Relaxed structures: Pm-3m FeCo(110) on Pm-3m KTaO3(110)

2 cells of FeCo(110) on 1 of KTaO3(110), with [1-10] along [001]; the film is strained by −0.4% and −0.4% in the plane and +0.5% along its normal. The learned potential PET-MAD placed the film on the substrate, for up to three pairs of terminations. DFT then relaxed up to 6 Å on each side of the interface, with the rest of the substrate held and the rest of the film rigid, and the same atoms of each slab alone.

The interface (12 Co, 12 Fe, 7 K, 21 O and 7 Ta atoms), relaxed in r2SCAN+rVV10:
59
Lattice="3.982 0 0 0 5.6315 0 0 0 44.8" pbc="T T F"
O 1.993 3.974 6.936
K 3.981 5.551 7.702
O 0 2.581 8.291
Ta 1.983 2.902 8.371
O 1.992 1.135 9.486
O 1.988 4.091 9.774
Ta 1.99 0.048 11.059
K 3.981 2.818 11.113
O 0 5.622 11.097
O 1.991 1.408 12.474
O 1.991 4.224 12.474
K 0 0 13.882
O 0 2.816 13.882
Ta 1.991 2.816 13.882
O 1.991 1.408 15.29
O 1.991 4.224 15.29
O 0 0 16.698
Ta 1.991 0 16.698
K 0 2.816 16.698
O 1.991 1.408 18.106
O 1.991 4.224 18.106
K 0 0 19.514
O 0 2.816 19.514
Ta 1.991 2.816 19.514
O 1.991 4.214 20.947
O 1.994 1.411 20.97
Ta 1.984 0 22.31
K 3.967 2.801 22.317
O 0.002 5.611 22.354
O 2.004 4.178 23.762
O 1.991 1.301 23.852
O 3.972 2.732 25.109
Ta 1.891 2.825 25.086
K 3.976 5.577 25.143
O 2.023 4.108 26.593
Fe 2.525 2.607 27.962
Fe 2.517 5.55 27.98
Co 0.526 1.283 28.115
Co 0.547 4.076 28.093
Co 2.519 1.263 30.02
Fe 0.525 2.68 30.02
Co 2.52 4.081 30.015
Fe 0.523 5.479 30.014
Co 0.526 1.262 32.029
Fe 2.515 2.669 32.022
Co 0.526 4.08 32.032
Fe 2.515 5.487 32.022
Co 2.515 1.263 34.025
Fe 0.524 2.671 34.025
Co 2.515 4.079 34.025
Fe 0.524 5.486 34.025
Co 0.524 1.263 36.034
Fe 2.515 2.671 36.034
Co 0.524 4.079 36.034
Fe 2.515 5.486 36.034
Co 2.515 1.263 38.044
Fe 0.524 2.671 38.044
Co 2.515 4.079 38.044
Fe 0.524 5.486 38.044

The strained slab of Pm-3m FeCo(110) alone (12 Co and 12 Fe atoms), relaxed in r2SCAN+rVV10:
24
Lattice="3.982 0 0 0 5.6315 0 0 0 24" pbc="T T F"
Fe 2.561 0.133 6.993
Fe 2.561 2.949 6.993
Co 0.57 1.541 7.089
Co 0.57 4.357 7.089
Fe 0.57 0.133 8.988
Co 2.561 1.541 9.011
Fe 0.57 2.949 8.988
Co 2.561 4.357 9.011
Fe 2.56 0.133 11.009
Co 0.569 1.541 11.013
Fe 2.56 2.949 11.009
Co 0.569 4.357 11.013
Fe 0.569 0.133 13.005
Co 2.56 1.541 13.005
Fe 0.569 2.949 13.005
Co 2.56 4.357 13.005
Fe 2.56 0.133 15.014
Co 0.569 1.541 15.014
Fe 2.56 2.949 15.014
Co 0.569 4.357 15.014
Fe 0.569 0.133 17.023
Co 2.56 1.541 17.023
Fe 0.569 2.949 17.023
Co 2.56 4.357 17.023
